Relaxed crystal structures

LuNiSb (F-43m), relaxed in r2SCAN+rVV10:
{"group": "F-43m", "cell": {"a": 6.198}, "sites": [["Lu", "4a", 0, 0, 0], ["Sb", "4b", 0.5, 0.5, 0.5], ["Ni", "4c", 0.25, 0.25, 0.25]]}

Lu4Pt3Sb4 (P-43m), relaxed in r2SCAN+rVV10:
{"group": "P-43m", "cell": {"a": 6.383}, "sites": [["Lu", "4e", 0.2337, 0.2337, 0.2337], ["Sb", "4e", 0.7474, 0.7474, 0.7474], ["Pt", "3c", 0, 0.5, 0.5]]}

LiLu2Sb3 (P63/mmc), relaxed in r2SCAN+rVV10:
{"group": "P6_3/mmc", "cell": {"a": 4.437, "c": 18.712}, "sites": [["Sb", "2a", 0, 0, 0], ["Lu", "4f", "1/3", "2/3", 0.0894], ["Sb", "4f", "2/3", "1/3", 0.1741], ["Li", "2b", 0, 0, 0.25]]}

Cs3Lu5Sb6 (F222), relaxed in r2SCAN+rVV10:
{"group": "F222", "cell": {"a": 7.15, "b": 21.143, "c": 15.372}, "sites": [["Lu", "4b", 0, 0, 0.5], ["Lu", "8f", 0, 0.1559, 0], ["Lu", "8f", 0, 0.333, 0], ["Sb", "16k", 0.2639, 0.0854, 0.1068], ["Sb", "8h", 0.25, 0.25, 0.9001], ["Cs", "4c", 0.25, 0.25, 0.25], ["Cs", "8i", 0.25, 0.5763, 0.25]]}
